Relaxed structures from a DFT study of Hf in place of Ga at the 180° domain wall on (21-30) in wurtzite GaN

They can include metastable forms and reference structures, such as a clean host or a free molecule. Learned potentials proposed many of the starting structures, and made any amorphous part.

The defect with the wall at one place (Ga107HfN108, charge +1), relaxed in r2SCAN+rVV10:
216
Lattice="10.3488 0 0 0 8.4054 0 -0.0001 2.9988 28.1843" pbc="T T T"
N 2.785 0.243 0.392
N 7.959 0.242 0.392
Ga 4.76 0.259 0.398
Ga 9.934 0.259 0.398
N 0.197 2.028 0.742
Ga 2.173 2.011 0.743
N 5.371 2.029 0.743
Ga 7.347 2.011 0.743
N 2.78 5.656 1.441
Ga 4.76 5.66 1.45
N 7.954 5.656 1.441
Ga 9.934 5.66 1.448
Ga 2.151 7.441 1.744
Ga 7.325 7.441 1.744
N 0.212 7.449 1.758
N 5.387 7.45 1.76
Ga 4.736 2.648 2.445
Ga 9.911 2.648 2.443
N 2.795 2.65 2.454
N 7.969 2.65 2.454
N 0.209 4.44 2.798
Ga 2.151 4.445 2.787
N 5.383 4.44 2.802
Ga 7.325 4.445 2.787
N 2.79 8.05 3.487
Ga 4.737 8.054 3.489
N 7.965 8.05 3.488
Ga 9.911 8.053 3.487
N 0.204 1.445 3.833
Ga 2.151 1.442 3.831
N 5.378 1.446 3.837
Ga 7.325 1.442 3.831
N 2.791 5.046 4.528
Ga 4.737 5.047 4.527
N 7.964 5.046 4.529
Ga 9.911 5.047 4.521
N 0.203 6.846 4.87
Ga 2.153 6.847 4.863
N 5.378 6.847 4.874
Ga 7.327 6.847 4.864
N 2.79 2.045 5.568
Ga 4.738 2.044 5.561
N 7.964 2.045 5.569
Ga 9.912 2.043 5.556
N 0.204 3.843 5.904
Ga 2.152 3.845 5.901
N 5.377 3.845 5.915
Ga 7.324 3.845 5.903
N 2.789 7.448 6.606
Ga 4.738 7.448 6.598
N 7.964 7.447 6.607
Ga 9.912 7.447 6.593
N 0.203 0.841 6.948
Ga 2.151 0.842 6.942
Ga 7.324 0.842 6.942
N 5.376 0.843 6.955
N 2.79 4.447 7.643
Ga 4.737 4.447 7.635
N 7.962 4.446 7.645
Ga 9.909 4.447 7.617
N 0.202 6.242 7.985
Ga 2.151 6.245 7.979
N 5.375 6.247 7.994
Ga 7.322 6.246 7.98
N 2.786 1.444 8.687
Ga 4.735 1.444 8.677
N 7.962 1.443 8.687
Ga 9.909 1.441 8.665
N 0.201 3.245 9.007
Ga 2.151 3.246 9.011
N 5.374 3.245 9.032
Ga 7.319 3.243 9.013
N 2.786 6.845 9.724
Ga 4.735 6.847 9.715
N 7.961 6.845 9.726
Ga 9.908 6.84 9.7
N 0.2 8.636 10.055
Ga 2.151 8.643 10.056
N 5.372 8.648 10.074
Ga 7.318 8.644 10.056
Ga 4.735 3.853 10.749
Ga 9.902 3.861 10.701
N 7.957 3.845 10.765
N 2.787 3.855 10.754
N 0.194 5.648 11.116
N 5.373 5.649 11.115
Ga 7.318 5.65 11.104
Ga 2.148 5.652 11.104
N 2.788 9.239 11.804
Ga 4.736 9.239 11.802
Ga 9.901 9.219 11.761
N 7.955 9.25 11.807
N 0.224 2.622 12.064
Ga 2.19 2.636 12.11
Ga 7.28 2.637 12.114
N 5.346 2.648 12.155
N 2.785 6.257 12.841
Ga 4.734 6.256 12.836
Ga 9.901 6.298 12.823
N 7.956 6.244 12.85
Ga 7.313 8.047 13.189
N 0.193 8.078 13.199
Ga 2.146 8.054 13.192
N 5.371 8.05 13.201
Ga 4.718 3.246 13.895
N 7.907 3.247 13.886
Hf 9.946 3.249 13.894
N 2.742 3.252 13.888
N 5.353 5.047 14.237
N 0.231 5.144 14.258
Ga 2.191 5.087 14.253
Ga 7.283 5.075 14.25
N 2.794 8.636 14.935
Ga 4.734 8.643 14.946
N 7.965 8.643 14.93
Ga 9.9 8.611 14.966
N 0.209 1.981 15.329
Ga 2.222 2.018 15.287
N 5.329 2.038 15.259
Ga 7.297 2.009 15.262
N 2.786 5.668 15.968
Ga 4.761 5.684 15.967
N 7.957 5.656 15.952
Ga 9.929 5.707 16.003
Ga 2.177 7.437 16.32
Ga 7.341 7.431 16.311
N 0.199 7.456 16.332
N 5.372 7.452 16.307
N 2.256 2.647 17.106
N 7.405 2.635 17.084
Ga 5.426 2.661 17.115
Ga 0.293 2.651 17.169
N 4.832 4.436 17.444
N 10 4.422 17.443
Ga 2.861 4.421 17.464
Ga 8.017 4.403 17.453
N 2.247 8.059 18.148
N 7.422 8.053 18.139
Ga 0.27 8.066 18.183
Ga 5.441 8.06 18.164
Ga 2.882 9.839 18.477
N 4.815 9.849 18.466
Ga 8.042 9.84 18.46
N 9.983 9.848 18.485
Ga 0.286 5.05 19.167
N 7.405 5.048 19.152
N 2.227 5.052 19.159
Ga 5.464 5.05 19.163
Ga 2.874 6.847 19.51
N 4.816 6.841 19.504
Ga 8.046 6.845 19.504
N 9.989 6.839 19.509
N 7.408 10.45 20.189
Ga 0.286 10.454 20.227
N 2.232 10.452 20.197
Ga 5.463 10.455 20.212
N 4.82 3.848 20.538
Ga 8.046 3.842 20.549
N 9.993 3.848 20.541
Ga 2.872 3.845 20.552
N 2.232 7.447 21.235
Ga 5.46 7.447 21.247
N 7.406 7.445 21.23
Ga 0.285 7.445 21.252
Ga 2.87 9.247 21.589
N 4.819 9.247 21.578
Ga 8.042 9.246 21.584
N 9.991 9.244 21.585
Ga 0.282 4.446 22.283
N 2.231 4.447 22.272
Ga 5.457 4.445 22.279
N 7.405 4.446 22.269
Ga 2.87 6.246 22.626
N 4.818 6.245 22.618
Ga 8.043 6.245 22.624
N 9.991 6.244 22.621
Ga 0.281 9.847 23.326
N 2.23 9.848 23.314
Ga 5.455 9.848 23.321
N 7.404 9.848 23.311
Ga 2.871 3.243 23.658
N 4.818 3.244 23.655
Ga 8.045 3.243 23.656
N 9.992 3.244 23.656
N 7.404 6.843 24.349
Ga 0.282 6.847 24.356
N 2.23 6.844 24.351
Ga 5.457 6.847 24.354
Ga 2.872 8.641 24.697
N 4.818 8.645 24.698
Ga 8.045 8.641 24.695
N 9.992 8.644 24.7
Ga 0.282 3.844 25.397
N 2.225 3.85 25.384
Ga 5.457 3.844 25.396
N 7.399 3.849 25.382
Ga 2.872 5.641 25.741
N 4.813 5.639 25.731
Ga 8.046 5.641 25.74
N 9.987 5.639 25.732
N 2.221 9.245 26.426
N 7.396 9.245 26.425
Ga 0.283 9.254 26.441
Ga 5.458 9.254 26.44
Ga 2.849 11.035 26.735
N 4.828 11.039 26.744
Ga 8.023 11.034 26.734
N 10.002 11.039 26.744
Ga 0.262 6.278 27.442
N 2.237 6.261 27.443
Ga 5.436 6.278 27.442
N 7.411 6.26 27.443
Ga 2.849 8.031 27.786
N 4.824 8.047 27.793
Ga 8.023 8.03 27.785
N 9.997 8.046 27.792

The defect with the wall at one place (Ga107HfN108, charge +1), relaxed in r2SCAN+rVV10:
216
Lattice="10.3488 0 0 0 8.4054 0 -0.0001 2.9988 28.1843" pbc="T T T"
N 2.785 0.243 0.392
N 7.959 0.243 0.392
Ga 4.76 0.259 0.398
Ga 9.934 0.259 0.398
N 0.197 2.029 0.741
Ga 2.173 2.011 0.742
N 5.371 2.029 0.742
Ga 7.347 2.011 0.742
N 2.781 5.656 1.441
Ga 4.76 5.661 1.45
N 7.954 5.656 1.441
Ga 9.934 5.661 1.448
Ga 2.151 7.441 1.744
Ga 7.325 7.441 1.745
N 0.213 7.449 1.758
N 5.387 7.45 1.76
Ga 4.736 2.649 2.444
Ga 9.911 2.648 2.442
N 2.795 2.65 2.454
N 7.97 2.65 2.454
N 0.209 4.44 2.798
Ga 2.152 4.446 2.787
N 5.383 4.44 2.802
Ga 7.325 4.446 2.788
N 2.791 8.051 3.487
Ga 4.737 8.054 3.489
N 7.965 8.051 3.488
Ga 9.911 8.054 3.487
N 0.204 1.446 3.833
Ga 2.151 1.442 3.83
N 5.378 1.447 3.837
Ga 7.325 1.443 3.831
N 2.791 5.047 4.528
Ga 4.737 5.047 4.527
N 7.965 5.046 4.529
Ga 9.911 5.047 4.521
N 0.203 6.847 4.87
Ga 2.153 6.848 4.863
N 5.378 6.848 4.874
Ga 7.327 6.848 4.864
N 2.79 2.046 5.567
Ga 4.738 2.045 5.561
N 7.964 2.046 5.569
Ga 9.913 2.044 5.555
N 0.204 3.844 5.904
Ga 2.152 3.846 5.901
N 5.377 3.845 5.915
Ga 7.324 3.846 5.903
N 2.789 7.449 6.606
Ga 4.738 7.449 6.598
N 7.964 7.449 6.607
Ga 9.912 7.448 6.593
N 0.203 0.842 6.947
Ga 2.151 0.843 6.941
Ga 7.324 0.843 6.942
N 5.376 0.844 6.955
N 2.79 4.447 7.643
Ga 4.737 4.448 7.636
N 7.962 4.447 7.646
Ga 9.909 4.448 7.618
N 0.202 6.243 7.985
Ga 2.151 6.246 7.979
N 5.375 6.247 7.994
Ga 7.322 6.247 7.981
N 2.786 1.446 8.685
Ga 4.735 1.445 8.676
N 7.962 1.445 8.687
Ga 9.909 1.443 8.663
N 0.201 3.247 9.008
Ga 2.151 3.247 9.012
N 5.374 3.246 9.033
Ga 7.319 3.245 9.015
N 2.786 6.845 9.724
Ga 4.735 6.848 9.715
N 7.961 6.846 9.727
Ga 9.908 6.842 9.7
N 0.201 8.638 10.053
Ga 2.151 8.645 10.054
N 5.372 8.649 10.072
Ga 7.317 8.646 10.055
Ga 4.735 3.855 10.75
Ga 9.901 3.864 10.701
N 7.956 3.847 10.767
N 2.788 3.856 10.755
N 0.194 5.651 11.117
Ga 2.148 5.653 11.104
N 5.372 5.651 11.116
Ga 7.318 5.652 11.105
N 2.788 9.24 11.8
Ga 4.735 9.239 11.797
Ga 9.899 9.22 11.758
N 7.955 9.252 11.804
N 0.224 2.624 12.064
Ga 2.192 2.637 12.112
Ga 7.283 2.639 12.121
N 5.346 2.647 12.155
N 2.785 6.258 12.843
Ga 4.735 6.254 12.841
Ga 9.902 6.297 12.827
N 7.956 6.249 12.853
N 0.194 8.082 13.196
Ga 2.147 8.058 13.19
N 5.372 8.053 13.197
Ga 7.314 8.056 13.19
N 2.735 3.242 13.892
Ga 4.718 3.246 13.891
N 7.91 3.243 13.891
Hf 9.95 3.245 13.894
N 5.346 5.048 14.242
Ga 2.19 5.083 14.246
Ga 7.282 5.073 14.242
N 0.223 5.142 14.26
N 2.793 8.64 14.929
Ga 4.736 8.637 14.939
N 7.962 8.653 14.929
Ga 9.901 8.603 14.962
Ga 2.192 2.018 15.323
N 5.354 2.04 15.28
Ga 7.285 2.023 15.316
N 0.233 1.982 15.361
N 2.799 5.648 15.987
N 7.966 5.64 15.971
Ga 4.737 5.655 16.003
Ga 9.9 5.678 16.041
N 0.193 7.441 16.322
Ga 2.176 7.437 16.305
N 5.365 7.441 16.296
Ga 7.338 7.434 16.295
N 2.788 2.663 17.01
Ga 4.761 2.679 17.013
N 7.959 2.653 16.995
Ga 9.935 2.668 17.064
N 5.374 4.447 17.346
N 0.197 4.443 17.351
Ga 2.177 4.433 17.355
Ga 7.345 4.427 17.351
N 2.241 8.05 18.136
N 7.413 8.04 18.128
Ga 5.437 8.06 18.149
Ga 0.27 8.067 18.168
Ga 2.858 9.815 18.506
N 4.832 9.833 18.485
Ga 8.014 9.807 18.505
N 9.991 9.827 18.514
Ga 0.27 5.06 19.213
N 2.245 5.054 19.182
Ga 5.441 5.058 19.203
N 7.422 5.051 19.178
Ga 2.875 6.84 19.502
N 4.812 6.847 19.5
Ga 8.047 6.837 19.499
N 9.986 6.846 19.505
Ga 0.288 10.452 20.22
N 2.228 10.454 20.201
Ga 5.46 10.452 20.204
N 7.4 10.453 20.2
Ga 2.873 3.845 20.545
N 4.814 3.839 20.542
Ga 8.046 3.843 20.544
N 9.989 3.839 20.546
N 2.232 7.449 21.229
N 7.407 7.447 21.227
Ga 5.461 7.452 21.245
Ga 0.286 7.451 21.251
Ga 2.872 9.245 21.593
N 4.819 9.249 21.581
Ga 8.044 9.244 21.592
N 9.992 9.247 21.588
Ga 0.285 4.444 22.288
N 2.231 4.444 22.271
Ga 5.459 4.444 22.284
N 7.406 4.443 22.27
Ga 2.869 6.245 22.621
N 4.818 6.244 22.614
Ga 8.042 6.244 22.62
N 9.992 6.244 22.617
Ga 0.281 9.847 23.327
N 2.23 9.849 23.315
Ga 5.455 9.848 23.322
N 7.404 9.848 23.314
Ga 2.871 3.244 23.658
N 4.818 3.244 23.656
Ga 8.045 3.244 23.657
N 9.992 3.243 23.658
N 2.23 6.843 24.348
N 7.405 6.843 24.347
Ga 0.283 6.847 24.354
Ga 5.457 6.847 24.352
Ga 2.872 8.64 24.697
N 4.818 8.644 24.698
Ga 8.046 8.64 24.697
N 9.992 8.643 24.701
Ga 0.283 3.844 25.398
N 2.225 3.849 25.384
Ga 5.457 3.844 25.397
N 7.399 3.849 25.384
Ga 2.872 5.641 25.739
N 4.813 5.64 25.73
Ga 8.046 5.641 25.739
N 9.987 5.639 25.731
N 2.222 9.245 26.426
N 7.396 9.245 26.426
Ga 0.283 9.254 26.441
Ga 5.458 9.254 26.44
Ga 2.849 11.034 26.735
N 4.829 11.039 26.744
Ga 8.023 11.034 26.735
N 10.003 11.038 26.744
Ga 0.262 6.278 27.441
N 2.237 6.261 27.442
Ga 5.436 6.278 27.441
N 7.411 6.26 27.442
Ga 2.849 8.03 27.786
N 4.824 8.047 27.793
Ga 8.023 8.03 27.786
N 9.997 8.046 27.793
